Relaxed point defects in CsNdTeSe (R3m)

Each is one defect in a periodic cell, named by the atoms that it adds and removes. Nearby atoms may have rearranged, and its site needn't be the most stable one. Unless it was free, the lattice is the bulk crystal's, which may come from another functional.

One Se vacancy (Cs12Nd12Se11Te12, charge +2), relaxed in r2SCAN:
47
Lattice="-9.0291 2.6065 -8.6881 -2.2573 -9.1227 -8.6881 -11.2864 1.3032 8.6881" pbc="T T T"
Nd -11.58 -3.758 -13.134
Te -11.225 -6.481 -11.592
Te -6.852 -6.468 -11.611
Te -9.029 -2.695 -11.612
Te -13.685 -2.536 -11.403
Cs -17.974 -5.266 -8.809
Cs -9.03 -5.213 -8.751
Cs -13.518 -5.24 -8.729
Cs -4.563 -5.229 -8.747
Cs -11.26 -1.31 -8.748
Cs -6.812 -1.335 -8.749
Cs -15.844 -1.329 -8.623
Se -9.051 -7.807 -6.17
Se -11.29 -3.933 -6.17
Se -6.791 -3.918 -6.161
Se -13.521 0.014 -6.163
Se -4.492 -7.774 -6.148
Se -15.81 -3.878 -6.117
Se -8.978 -0.002 -6.146
Nd -6.846 -6.512 -4.668
Nd -9.068 -2.673 -4.668
Nd -13.46 -2.595 -4.659
Nd -4.515 -2.607 -4.701
Nd -11.262 1.317 -4.677
Nd -15.751 1.372 -4.66
Nd -15.809 -6.51 -4.637
Nd -11.318 -6.534 -4.624
Nd -17.749 -2.426 -4.436
Nd -6.786 0.977 -4.446
Te -13.563 -5.2 -2.796
Te -9.051 -5.226 -2.785
Te -11.252 -1.263 -2.823
Te -2.293 -1.325 -2.829
Te -18.057 2.585 -2.796
Te -13.493 2.619 -2.827
Te -6.786 -1.458 -2.72
Te -15.648 -1.21 -2.71
Cs -11.292 -3.809 -0.119
Cs -4.507 0.028 -0.058
Cs -13.464 0.046 0.015
Cs -9.041 0.036 -0.04
Se -13.568 -2.659 2.544
Se -15.861 1.309 2.544
Se -9.007 -2.63 2.57
Se -11.296 1.299 2.554
Nd -11.286 -1.311 4.049
Cs -11.365 1.26 8.559

One Te vacancy (Cs12Nd12Se12Te11, charge +2), relaxed in r2SCAN:
47
Lattice="-9.0291 2.6065 -8.6881 -2.2573 -9.1227 -8.6881 -11.2864 1.3032 8.6881" pbc="T T T"
Nd -11.277 -3.659 -13.506
Te -6.863 -6.546 -11.486
Te -13.473 -2.66 -11.484
Te -9.102 -2.667 -11.485
Cs -18.042 -5.187 -8.758
Cs -13.593 -5.182 -8.652
Cs -11.257 -1.29 -8.734
Cs -8.983 -5.185 -8.647
Se -13.63 -0.046 -6.206
Se -9.016 -7.826 -6.131
Se -20.382 -3.946 -6.078
Se -15.812 -3.919 -6.131
Se -11.287 -3.89 -6.13
Se -6.765 -3.903 -6.12
Se -4.441 -7.859 -6.049
Se -9.031 0.087 -6.049
Nd -11.516 1.175 -4.808
Nd -6.553 1.19 -4.817
Nd -15.751 -6.509 -4.596
Nd -11.257 -6.497 -4.621
Nd -6.756 -6.52 -4.62
Nd -18.078 -2.615 -4.623
Nd -13.577 -2.649 -4.599
Nd -9.028 -2.584 -4.621
Nd -4.529 -2.613 -4.579
Nd -15.855 1.3 -4.598
Te -13.533 -5.213 -2.766
Te -9.008 -5.196 -2.798
Te -15.828 -1.318 -2.787
Te -2.251 -1.295 -2.785
Te -11.268 -1.222 -2.807
Te -6.783 -1.212 -2.797
Te -18.057 2.619 -2.769
Te -13.466 2.587 -2.804
Cs -15.841 -3.925 -0.066
Cs -11.259 -3.905 -0.07
Cs -6.787 -3.918 -0.077
Cs -18.095 -0.023 -0.067
Cs -13.54 0.006 -0.088
Cs -9.027 -0.058 0.038
Cs -4.49 0.024 -0.046
Se -13.547 -2.514 2.482
Se -15.724 1.258 2.483
Se -9.045 -2.609 2.558
Se -11.279 1.311 2.558
Nd -11.259 -1.261 4.092
Cs -11.289 1.304 8.662

One Nd vacancy (Cs12Nd11Se12Te12, charge -3), relaxed in r2SCAN:
47
Lattice="-9.0291 2.6065 -8.6881 -2.2573 -9.1227 -8.6881 -11.2864 1.3032 8.6881" pbc="T T T"
Nd -11.288 -3.915 -13.312
Te -6.801 -6.513 -11.484
Te -13.503 -2.619 -11.457
Te -9.04 -2.642 -11.484
Te -11.294 -6.526 -11.445
Cs -18.088 -5.212 -8.798
Cs -11.251 -1.182 -8.752
Cs -4.588 -5.221 -8.724
Cs -6.81 -1.371 -8.723
Cs -13.468 -5.252 -8.606
Cs -9.11 -5.265 -8.607
Se -8.732 -7.969 -6.277
Se -11.263 -3.583 -6.279
Se -20.312 -3.912 -6.17
Se -15.813 -3.904 -6.175
Se -4.471 -7.834 -6.136
Se -6.772 -3.917 -6.134
Se -13.525 0.006 -6.098
Se -9.016 0.039 -6.135
Nd -15.718 -6.523 -4.652
Nd -6.85 -6.536 -4.602
Nd -13.483 -2.675 -4.62
Nd -9.08 -2.677 -4.602
Nd -18.058 -2.61 -4.631
Nd -4.522 -2.616 -4.623
Nd -11.282 1.301 -4.631
Nd -6.772 1.299 -4.624
Nd -15.825 1.381 -4.621
Te -13.626 -5.192 -2.773
Te -15.819 -1.32 -2.837
Te -6.759 -1.268 -2.775
Te -2.253 -1.31 -2.817
Te -18.073 2.514 -2.769
Te -8.931 -5.163 -2.735
Te -11.271 -1.276 -2.739
Te -13.509 2.594 -2.737
Cs -13.491 -7.792 -0.116
Cs -11.295 -3.945 -0.108
Cs -13.693 -0.092 -0.072
Cs -4.389 -0.037 -0.06
Cs -6.679 -3.859 -0.01
Cs -9.022 0.076 0.084
Se -11.586 1.124 2.376
Se -13.584 -2.659 2.544
Se -9.026 -2.626 2.509
Se -15.862 1.288 2.542
Nd -11.24 -1.236 4.037

One Nd vacancy (Cs12Nd11Se12Te12, charge -2, atomic moments summing to 0.6 μB), relaxed in r2SCAN:
47
Lattice="-9.0291 2.6065 -8.6881 -2.2573 -9.1227 -8.6881 -11.2864 1.3032 8.6881" pbc="T T T"
Nd -11.287 -3.919 -13.303
Te -6.783 -6.523 -11.479
Te -13.548 -2.625 -11.452
Te -9.037 -2.631 -11.48
Te -11.284 -6.522 -11.441
Cs -11.255 -1.195 -8.759
Cs -18.066 -5.24 -8.749
Cs -4.593 -5.214 -8.692
Cs -6.808 -1.378 -8.699
Cs -15.724 -1.264 -8.669
Cs -13.467 -5.252 -8.609
Cs -9.104 -5.263 -8.621
Se -8.747 -7.965 -6.265
Se -11.269 -3.6 -6.268
Se -20.316 -3.916 -6.157
Se -15.812 -3.899 -6.175
Se -4.46 -7.835 -6.145
Se -6.785 -3.922 -6.122
Se -13.503 0.021 -6.125
Se -9.01 0.048 -6.145
Nd -6.815 -6.577 -4.654
Nd -15.738 -6.528 -4.674
Nd -13.486 -2.622 -4.662
Nd -9.099 -2.621 -4.657
Nd -15.789 1.356 -4.651
Nd -18.058 -2.612 -4.633
Nd -4.53 -2.623 -4.62
Nd -11.269 1.309 -4.622
Nd -6.776 1.3 -4.616
Te -8.999 -5.199 -2.771
Te -13.614 -5.14 -2.782
Te -15.806 -1.319 -2.819
Te -11.275 -1.277 -2.755
Te -6.787 -1.306 -2.767
Te -2.248 -1.304 -2.833
Te -18.028 2.504 -2.779
Te -13.51 2.595 -2.751
Cs -13.493 -7.797 -0.1
Cs -11.307 -3.908 -0.057
Cs -13.678 -0.082 -0.064
Cs -4.403 -0.035 -0.068
Cs -9.021 0.076 0.08
Se -11.571 1.132 2.407
Se -9.02 -2.631 2.515
Se -13.583 -2.656 2.559
Se -15.861 1.283 2.556
Nd -11.252 -1.251 4.024

One interstitial Se atom (Cs12Nd12Se13Te12, charge -2), relaxed in r2SCAN:
49
Lattice="-9.0291 2.6065 -8.6881 -2.2573 -9.1227 -8.6881 -11.2864 1.3032 8.6881" pbc="T T T"
Nd -11.302 -3.988 -13.174
Te -6.754 -6.528 -11.451
Te -9.03 -2.588 -11.453
Te -13.536 -2.543 -11.452
Te -11.428 -6.596 -11.316
Cs -4.538 -5.269 -8.729
Cs -18.1 -5.187 -8.695
Cs -9.06 -5.231 -8.71
Cs -13.586 -5.132 -8.687
Cs -15.759 -1.276 -8.676
Cs -11.286 -1.323 -8.689
Cs -6.834 -1.293 -8.729
Cs -22.516 -5.18 -8.646
Se -6.743 -3.892 -6.188
Se -4.539 -7.888 -6.1
Se -8.949 -7.8 -6.107
Se -20.348 -3.931 -6.067
Se -15.82 -3.919 -6.137
Se -11.23 -3.848 -6.106
Se -13.577 -0.018 -6.103
Se -9.098 0.013 -6.103
Nd -4.365 -2.522 -4.755
Nd -15.78 -6.644 -4.712
Nd -6.716 -6.453 -4.627
Nd -13.544 -2.655 -4.63
Nd -18.125 -2.647 -4.623
Nd -8.946 -2.588 -4.625
Nd -15.844 1.329 -4.629
Nd -11.306 1.29 -4.596
Nd -11.179 -6.453 -4.51
Nd -6.844 1.323 -4.486
Te -13.553 -5.223 -2.773
Te -11.238 -1.379 -2.814
Te -15.87 -1.343 -2.847
Te -6.711 -1.333 -2.757
Te -18.072 2.606 -2.77
Te -13.582 2.688 -2.817
Te -8.894 -5.136 -2.714
Te -2.227 -1.286 -2.567
Cs -13.562 -0.006 -0.549
Cs -11.287 -3.958 -0.005
Cs -8.98 -0.081 0.003
Cs -4.535 0.011 -0.002
Se -13.59 -3.092 2.494
Se -16.238 1.508 2.489
Se -10.815 1.579 2.475
Se -9.047 -2.62 2.552
Se -13.49 0.026 2.579
Nd -11.384 -1.224 3.98

One interstitial Se atom (Cs12Nd12Se13Te12, charge -1, atomic moments summing to 0.6 μB), loosely relaxed in r2SCAN:
49
Lattice="-9.0291 2.6065 -8.6881 -2.2573 -9.1227 -8.6881 -11.2864 1.3032 8.6881" pbc="T T T"
Nd -11.324 -3.973 -13.203
Te -6.79 -6.52 -11.457
Te -9.044 -2.616 -11.459
Te -11.4 -6.579 -11.36
Te -13.542 -2.547 -11.444
Cs -22.541 -5.194 -8.667
Cs -18.079 -5.238 -8.681
Cs -13.603 -5.168 -8.711
Cs -9.058 -5.229 -8.705
Cs -4.549 -5.246 -8.727
Cs -15.765 -1.282 -8.676
Cs -11.286 -1.345 -8.688
Cs -6.821 -1.318 -8.73
Se -6.727 -3.886 -6.161
Se -4.536 -7.864 -6.116
Se -8.991 -7.786 -6.096
Se -20.374 -3.945 -6.091
Se -15.825 -3.943 -6.138
Se -11.238 -3.895 -6.096
Se -13.573 -0.017 -6.117
Se -9.079 0.002 -6.115
Nd -18.142 -2.652 -4.653
Nd -4.353 -2.513 -4.717
Nd -15.787 -6.57 -4.621
Nd -6.712 -6.455 -4.629
Nd -13.55 -2.654 -4.647
Nd -8.945 -2.588 -4.629
Nd -15.846 1.321 -4.645
Nd -11.31 1.289 -4.619
Nd -11.144 -6.436 -4.451
Nd -6.847 1.301 -4.512
Te -15.904 -1.363 -2.894
Te -11.248 -1.37 -2.836
Te -6.718 -1.335 -2.756
Te -13.58 2.671 -2.832
Te -13.546 -5.201 -2.743
Te -8.907 -5.147 -2.695
Te -18.051 2.595 -2.744
Te -2.244 -1.295 -2.594
Cs -13.663 -0.076 -0.624
Cs -11.315 -3.919 0.007
Cs -9.014 -0.078 -0.024
Cs -4.55 0.023 0.001
Se -13.626 -2.942 2.548
Se -13.211 0.209 2.481
Se -16.14 1.395 2.547
Se -9.071 -2.609 2.551
Se -10.854 1.546 2.552
Nd -11.335 -1.258 4.059

One interstitial Te atom (Cs12Nd12Se12Te13, charge -2), relaxed in r2SCAN:
49
Lattice="-9.0291 2.6065 -8.6881 -2.2573 -9.1227 -8.6881 -11.2864 1.3032 8.6881" pbc="T T T"
Nd -11.307 -4.015 -13.095
Te -6.753 -6.505 -11.422
Te -13.552 -2.564 -11.402
Te -9.007 -2.596 -11.42
Te -11.485 -6.634 -11.271
Cs -22.524 -5.183 -8.657
Cs -18.064 -5.247 -8.658
Cs -9.081 -5.244 -8.699
Cs -15.756 -1.276 -8.654
Cs -11.273 -1.324 -8.696
Cs -13.644 -5.21 -8.639
Se -6.727 -3.885 -6.21
Se -4.522 -7.872 -6.112
Se -8.957 -7.785 -6.11
Se -20.388 -3.949 -6.05
Se -15.834 -3.93 -6.137
Se -11.221 -3.863 -6.113
Se -13.571 -0.017 -6.121
Se -9.077 0.019 -6.11
Nd -15.771 -6.597 -4.674
Nd -13.536 -2.668 -4.669
Nd -8.917 -2.597 -4.651
Nd -4.389 -2.538 -4.741
Nd -15.849 1.339 -4.669
Nd -6.705 -6.426 -4.648
Nd -18.16 -2.665 -4.645
Nd -11.296 1.298 -4.64
Nd -11.136 -6.427 -4.418
Nd -6.871 1.337 -4.411
Te -15.919 -1.371 -2.932
Te -11.192 -1.411 -2.894
Te -13.593 2.74 -2.89
Te -13.543 -5.184 -2.734
Te -8.851 -5.109 -2.681
Te -6.737 -1.331 -2.723
Te -18.033 2.592 -2.739
Te -2.226 -1.284 -2.615
Cs -13.578 -0.022 -0.93
Cs -15.787 -3.899 -0.023
Cs -11.326 -3.895 0.032
Cs -18.036 0.004 -0.022
Cs -4.526 0.023 -0.007
Cs -9.076 -0.09 0.052
Te -13.469 0.041 2.265
Se -13.618 -3.119 2.615
Se -9.064 -2.625 2.555
Se -16.274 1.502 2.611
Se -10.763 1.604 2.604
Nd -11.344 -1.237 4.018

One interstitial Te atom (Cs12Nd12Se12Te13, charge -1, atomic moments summing to 0.6 μB), loosely relaxed in r2SCAN:
49
Lattice="-9.0291 2.6065 -8.6881 -2.2573 -9.1227 -8.6881 -11.2864 1.3032 8.6881" pbc="T T T"
Nd -11.334 -3.994 -13.174
Te -6.797 -6.511 -11.45
Te -13.548 -2.566 -11.414
Te -9.033 -2.639 -11.445
Te -11.429 -6.598 -11.33
Cs -18.042 -5.272 -8.653
Cs -22.543 -5.194 -8.67
Cs -13.629 -5.228 -8.682
Cs -9.081 -5.246 -8.693
Cs -4.557 -5.218 -8.724
Cs -15.754 -1.274 -8.658
Cs -11.275 -1.346 -8.687
Cs -6.796 -1.334 -8.721
Se -6.725 -3.88 -6.167
Se -4.536 -7.856 -6.123
Se -8.985 -7.774 -6.089
Se -20.407 -3.962 -6.103
Se -15.827 -3.955 -6.139
Se -11.225 -3.891 -6.089
Se -13.566 -0.013 -6.126
Se -9.07 0 -6.126
Nd -18.178 -2.68 -4.694
Nd -13.544 -2.658 -4.673
Nd -4.384 -2.533 -4.689
Nd -15.842 1.329 -4.674
Nd -15.769 -6.532 -4.574
Nd -6.709 -6.438 -4.637
Nd -8.933 -2.589 -4.635
Nd -11.295 1.296 -4.644
Nd -6.866 1.303 -4.489
Nd -11.094 -6.403 -4.377
Te -15.971 -1.401 -2.982
Te -11.229 -1.378 -2.873
Te -13.574 2.7 -2.877
Te -13.533 -5.164 -2.711
Te -8.86 -5.113 -2.652
Te -6.736 -1.324 -2.73
Te -18.006 2.593 -2.711
Te -2.234 -1.291 -2.609
Cs -13.742 -0.104 -0.9
Cs -11.334 -3.861 0.036
Cs -9.097 -0.064 0.015
Cs -4.548 0.032 0
Te -13.151 0.197 2.264
Se -13.674 -2.976 2.596
Se -9.079 -2.608 2.553
Se -16.174 1.378 2.595
Se -10.766 1.618 2.647
Nd -11.273 -1.279 4.13

One interstitial Nd atom (Cs12Nd13Se12Te12, charge +3), relaxed in r2SCAN:
49
Lattice="-9.0291 2.6065 -8.6881 -2.2573 -9.1227 -8.6881 -11.2864 1.3032 8.6881" pbc="T T T"
Nd -11.19 -3.917 -13.307
Te -11.286 -6.521 -11.485
Te -6.757 -6.453 -11.487
Te -8.964 -2.624 -11.492
Te -13.546 -2.544 -11.325
Cs -18.074 -5.339 -8.76
Cs -13.571 -5.29 -8.711
Cs -9.062 -5.234 -8.748
Cs -16.399 -1.648 -8.552
Cs -10.663 -1.593 -8.522
Se -13.533 0.002 -6.706
Se -9.072 -7.767 -6.123
Se -15.816 -3.988 -6.143
Se -11.261 -3.973 -6.122
Se -20.292 -3.897 -6.146
Se -6.802 -3.928 -6.124
Se -4.471 -7.701 -6.049
Se -8.905 -0.02 -6.048
Nd -4.543 -2.624 -4.845
Nd -13.541 -2.669 -4.714
Nd -15.859 1.341 -4.709
Nd -11.188 1.361 -4.689
Nd -11.359 -6.558 -4.61
Nd -15.814 -6.475 -4.617
Nd -6.857 -6.536 -4.59
Nd -9.088 -2.67 -4.588
Nd -18.026 -2.59 -4.618
Nd -6.726 1.388 -4.62
Te -11.335 -1.264 -2.897
Te -15.71 -1.249 -2.917
Te -13.535 2.547 -2.899
Te -9.108 -5.259 -2.792
Te -13.577 -5.193 -2.806
Te -18.063 2.565 -2.805
Te -6.716 -1.338 -2.638
Te -2.326 -1.344 -2.633
Nd -4.518 -2.611 -1.028
Cs -11.403 -3.863 -0.074
Cs -15.752 -3.783 -0.082
Cs -17.923 -0.019 -0.082
Cs -13.515 0.018 -0.072
Cs -13.497 -7.79 -0.016
Cs -9.11 0.015 -0.022
Cs -4.451 0.678 0.168
Se -9.103 -2.581 2.547
Se -13.552 -2.604 2.587
Se -15.8 1.293 2.587
Se -11.363 1.26 2.611
Nd -11.26 -1.335 4.069

One interstitial Nd atom (Cs12Nd13Se12Te12, charge +2, atomic moments summing to 0.4 μB), loosely relaxed in r2SCAN:
49
Lattice="-9.0291 2.6065 -8.6881 -2.2573 -9.1227 -8.6881 -11.2864 1.3032 8.6881" pbc="T T T"
Nd -11.212 -3.91 -13.304
Te -11.291 -6.517 -11.485
Te -6.762 -6.46 -11.485
Te -8.977 -2.627 -11.485
Te -13.558 -2.547 -11.378
Cs -18.069 -5.318 -8.755
Cs -13.575 -5.251 -8.721
Cs -9.058 -5.231 -8.741
Cs -16.325 -1.618 -8.551
Cs -10.752 -1.588 -8.533
Se -13.501 0.031 -6.592
Se -9.067 -7.767 -6.127
Se -4.471 -7.723 -6.074
Se -15.824 -3.988 -6.128
Se -11.258 -3.971 -6.121
Se -20.3 -3.9 -6.147
Se -6.803 -3.929 -6.141
Se -8.924 -0.015 -6.073
Nd -4.54 -2.62 -4.834
Nd -13.533 -2.641 -4.725
Nd -15.828 1.332 -4.725
Nd -11.213 1.346 -4.693
Nd -11.346 -6.552 -4.61
Nd -15.808 -6.494 -4.604
Nd -6.827 -6.526 -4.585
Nd -18.031 -2.591 -4.615
Nd -9.064 -2.649 -4.581
Nd -6.738 1.371 -4.616
Te -15.722 -1.255 -2.907
Te -11.335 -1.27 -2.881
Te -13.537 2.552 -2.882
Te -9.097 -5.254 -2.794
Te -13.567 -5.176 -2.812
Te -18.04 2.567 -2.812
Te -6.727 -1.347 -2.687
Te -2.324 -1.347 -2.639
Nd -4.546 -2.629 -0.982
Cs -11.381 -3.864 -0.067
Cs -15.755 -3.806 -0.08
Cs -17.949 -0.011 -0.08
Cs -13.511 0.02 -0.07
Cs -13.506 -7.799 -0.032
Cs -9.083 -0.007 -0.032
Cs -4.477 0.608 0.153
Se -13.544 -2.602 2.575
Se -9.105 -2.59 2.556
Se -15.797 1.301 2.577
Se -11.354 1.263 2.6
Nd -11.269 -1.321 4.082

Se in place of one Cs atom (Cs11Nd12Se13Te12, charge +1), loosely relaxed in r2SCAN:
48
Lattice="-9.0291 2.6065 -8.6881 -2.2573 -9.1227 -8.6881 -11.2864 1.3032 8.6881" pbc="T T T"
Nd -11.256 -3.906 -13.294
Te -8.997 -2.572 -11.469
Te -11.287 -6.503 -11.403
Te -6.784 -6.53 -11.448
Te -13.455 -2.486 -11.435
Cs -4.458 -5.289 -8.674
Cs -18.234 -5.231 -8.703
Cs -13.557 -5.192 -8.693
Cs -9.019 -5.182 -8.715
Cs -15.781 -1.349 -8.744
Cs -11.152 -1.288 -8.6
Se -8.888 -7.868 -6.181
Se -15.807 -3.956 -6.101
Se -20.307 -3.909 -6.053
Se -11.327 -3.947 -6.053
Se -6.801 -3.914 -6.139
Se -13.508 -0.013 -6.132
Se -4.494 -7.826 -6.042
Se -9.045 -0.044 -6.018
Nd -11.108 -6.64 -4.758
Nd -4.66 -2.625 -4.717
Nd -13.601 -2.506 -4.688
Nd -15.87 -6.491 -4.607
Nd -6.699 -6.535 -4.559
Nd -18.067 -2.639 -4.579
Nd -15.742 1.285 -4.585
Nd -11.243 1.327 -4.569
Nd -6.824 1.316 -4.598
Nd -9.062 -2.616 -4.542
Te -18.041 2.599 -2.855
Te -13.317 -5.342 -2.768
Te -9.031 -5.265 -2.779
Te -2.055 -1.44 -2.773
Te -11.375 -1.41 -2.721
Te -15.783 -1.324 -2.742
Te -6.732 -1.314 -2.748
Te -13.531 2.612 -2.718
Se -14.678 -7.163 -1.533
Cs -9.019 -0.032 -0.054
Cs -13.548 0.019 0.013
Cs -4.37 -0.021 -0.012
Cs -18.135 0.162 -0.024
Cs -11.292 -4.035 0.077
Se -8.915 -2.667 2.513
Se -13.543 -2.547 2.625
Se -15.794 1.326 2.598
Se -11.289 1.312 2.603
Nd -11.098 -1.373 3.938

Se in place of one Cs atom (Cs11Nd12Se13Te12, charge -1), relaxed in r2SCAN:
48
Lattice="-9.0291 2.6065 -8.6881 -2.2573 -9.1227 -8.6881 -11.2864 1.3032 8.6881" pbc="T T T"
Nd -11.278 -3.942 -13.323
Te -6.729 -6.585 -11.477
Te -9.025 -2.606 -11.469
Te -11.289 -6.533 -11.401
Te -13.511 -2.6 -11.435
Cs -18.504 -5.191 -8.743
Cs -13.588 -5.194 -8.715
Cs -8.982 -5.224 -8.733
Cs -4.533 -5.241 -8.7
Cs -15.803 -1.365 -8.715
Cs -11.184 -1.158 -8.73
Cs -6.903 -1.171 -8.738
Se -8.933 -7.879 -6.2
Se -15.772 -3.944 -6.103
Se -11.317 -3.928 -6.103
Se -6.808 -3.934 -6.119
Se -13.512 -0.053 -6.115
Se -4.535 -7.846 -5.985
Se -20.295 -3.936 -5.999
Se -9.057 -0.041 -6.029
Nd -11.194 -6.614 -4.751
Nd -15.877 -6.614 -4.741
Nd -6.747 -6.536 -4.571
Nd -18.061 -2.653 -4.591
Nd -13.548 -2.566 -4.596
Nd -9.018 -2.621 -4.575
Nd -4.518 -2.643 -4.632
Nd -15.799 1.27 -4.636
Nd -11.281 1.306 -4.552
Nd -6.807 1.281 -4.584
Te -13.53 -5.439 -2.858
Te -2.214 -1.338 -2.92
Te -9.066 -5.259 -2.788
Te -15.805 -1.315 -2.751
Te -11.308 -1.347 -2.729
Te -6.719 -1.332 -2.73
Te -13.608 2.591 -2.718
Se -13.596 -6.485 -0.541
Cs -4.064 0.01 -0.054
Cs -11.321 -3.986 -0.008
Cs -8.968 -0.075 -0.045
Cs -13.582 -0.024 -0.031
Se -8.997 -2.686 2.532
Se -13.571 -2.65 2.537
Se -15.882 1.261 2.508
Se -11.275 1.272 2.45
Nd -11.285 -1.344 3.984
Te -9.062 -0.036 5.76

Se in place of one Cs atom (Cs11Nd12Se13Te12, charge -3), relaxed in r2SCAN:
48
Lattice="-9.0291 2.6065 -8.6881 -2.2573 -9.1227 -8.6881 -11.2864 1.3032 8.6881" pbc="T T T"
Nd -11.279 -3.886 -13.29
Te -11.306 -6.535 -11.535
Te -6.695 -6.491 -11.483
Te -8.978 -2.568 -11.495
Te -13.519 -2.528 -11.413
Cs -13.537 -5.181 -8.788
Cs -8.996 -5.202 -8.759
Cs -18.241 -5.291 -8.726
Cs -11.194 -1.295 -8.726
Se -10.348 1.781 -7.899
Se -9.02 -7.792 -6.161
Se -15.802 -3.915 -6.198
Se -13.636 -0.068 -6.182
Se -20.274 -3.906 -6.063
Se -11.251 -3.933 -6.146
Se -6.781 -3.92 -6.149
Se -4.576 -7.427 -5.966
Se -8.704 -0.276 -5.908
Nd -11.084 1.4 -5.232
Nd -15.775 -6.537 -4.673
Nd -18.04 -2.602 -4.659
Nd -11.282 -6.524 -4.648
Nd -13.505 -2.594 -4.627
Nd -4.487 -2.599 -4.648
Nd -15.758 1.318 -4.643
Nd -6.729 1.28 -4.575
Nd -6.792 -6.471 -4.539
Nd -8.985 -2.68 -4.512
Te -13.542 -5.249 -2.861
Te -11.281 -1.255 -2.853
Te -2.22 -1.299 -2.925
Te -18.07 2.611 -2.872
Te -13.481 2.566 -2.871
Te -15.809 -1.303 -2.769
Te -9.088 -5.276 -2.662
Te -6.667 -1.348 -2.697
Cs -15.697 -4.081 -0.056
Cs -13.534 0.005 -0.104
Cs -8.988 -0.02 -0.1
Cs -11.43 -4.068 -0.039
Cs -6.78 -3.932 -0.032
Cs -4.396 0.076 -0.038
Cs -18.222 0.227 -0.048
Se -11.257 1.316 2.446
Se -13.526 -2.602 2.497
Se -9.027 -2.621 2.483
Se -15.785 1.3 2.5
Nd -11.28 -1.282 4.01

Se in place of one Cs atom (Cs11Nd12Se13Te12, charge -2, atomic moments summing to 0.6 μB), loosely relaxed in r2SCAN:
48
Lattice="-9.0291 2.6065 -8.6881 -2.2573 -9.1227 -8.6881 -11.2864 1.3032 8.6881" pbc="T T T"
Nd -11.291 -3.896 -13.34
Te -11.283 -6.52 -11.531
Te -6.734 -6.529 -11.504
Te -9.017 -2.587 -11.51
Te -13.513 -2.545 -11.437
Cs -13.54 -5.183 -8.784
Cs -8.995 -5.207 -8.759
Cs -18.24 -5.272 -8.74
Cs -11.188 -1.182 -8.74
Se -10.025 1.861 -7.525
Se -9.013 -7.806 -6.172
Se -15.807 -3.91 -6.2
Se -11.261 -3.92 -6.164
Se -13.595 -0.043 -6.171
Se -20.265 -3.883 -6.076
Se -6.792 -3.92 -6.14
Se -4.637 -7.505 -6.032
Se -8.806 -0.281 -6.023
Nd -11.151 1.376 -4.953
Nd -15.777 -6.525 -4.684
Nd -11.303 -6.538 -4.673
Nd -18.035 -2.6 -4.651
Nd -4.503 -2.601 -4.657
Nd -15.78 1.313 -4.652
Nd -6.816 -6.471 -4.554
Nd -13.522 -2.608 -4.644
Nd -6.747 1.302 -4.643
Nd -9.011 -2.694 -4.538
Te -13.546 -5.249 -2.861
Te -2.221 -1.299 -2.917
Te -18.08 2.608 -2.872
Te -15.796 -1.304 -2.781
Te -11.289 -1.265 -2.845
Te -13.513 2.58 -2.847
Te -9.106 -5.266 -2.703
Te -6.695 -1.305 -2.742
Cs -15.726 -4.03 -0.073
Cs -11.422 -4.038 -0.052
Cs -6.769 -3.913 -0.051
Cs -13.535 0.002 -0.097
Cs -8.99 -0.019 -0.095
Cs -18.144 0.142 -0.081
Cs -4.261 -0.017 -0.044
Se -11.272 1.302 2.446
Se -13.544 -2.604 2.495
Se -9.024 -2.625 2.485
Se -15.797 1.3 2.497
Nd -11.274 -1.297 4.001

Se in place of one Nd atom (Cs12Nd11Se13Te12, charge +1), loosely relaxed in r2SCAN:
48
Lattice="-9.0291 2.6065 -8.6881 -2.2573 -9.1227 -8.6881 -11.2864 1.3032 8.6881" pbc="T T T"
Nd -11.27 -3.923 -13.259
Te -6.693 -6.54 -11.455
Te -13.63 -2.656 -11.455
Te -8.994 -2.547 -11.457
Te -11.274 -6.526 -11.441
Cs -11.307 -1.309 -8.76
Cs -18.028 -5.233 -8.663
Cs -9.067 -5.247 -8.678
Cs -15.837 -1.336 -8.692
Cs -9.057 2.579 -8.674
Cs -13.49 -5.266 -8.645
Se -8.917 -7.894 -6.171
Se -4.46 -7.842 -6.152
Se -6.782 -3.93 -6.158
Se -11.285 -3.815 -6.159
Se -13.509 0.006 -6.167
Se -9.012 0.037 -6.152
Se -20.31 -3.921 -6.098
Se -15.795 -3.921 -6.114
Nd -15.846 -6.617 -4.72
Nd -6.74 -6.606 -4.737
Nd -13.48 -2.563 -4.719
Nd -9.078 -2.556 -4.736
Nd -15.723 1.326 -4.719
Nd -4.574 -2.657 -4.591
Nd -18.022 -2.601 -4.592
Nd -11.261 1.307 -4.593
Nd -6.762 1.302 -4.573
Se -11.311 -6.525 -4.168
Te -13.345 -5.352 -2.918
Te -9.247 -5.351 -2.938
Te -6.847 -1.376 -2.769
Te -15.762 -1.294 -2.786
Te -11.274 -1.328 -2.787
Te -2.267 -1.323 -2.802
Te -13.549 2.611 -2.787
Cs -13.536 -0.011 -0.051
Cs -4.509 -0.044 -0.078
Cs -15.786 -3.922 -0.023
Cs -11.278 -3.894 0.026
Cs -18.046 0.001 -0.029
Cs -9.034 0.056 0.042
Se -15.853 1.257 2.548
Se -13.598 -2.65 2.551
Se -9.023 -2.612 2.576
Se -11.382 1.236 2.552
Nd -11.383 -1.312 3.969
Te -9.046 0.233 5.761
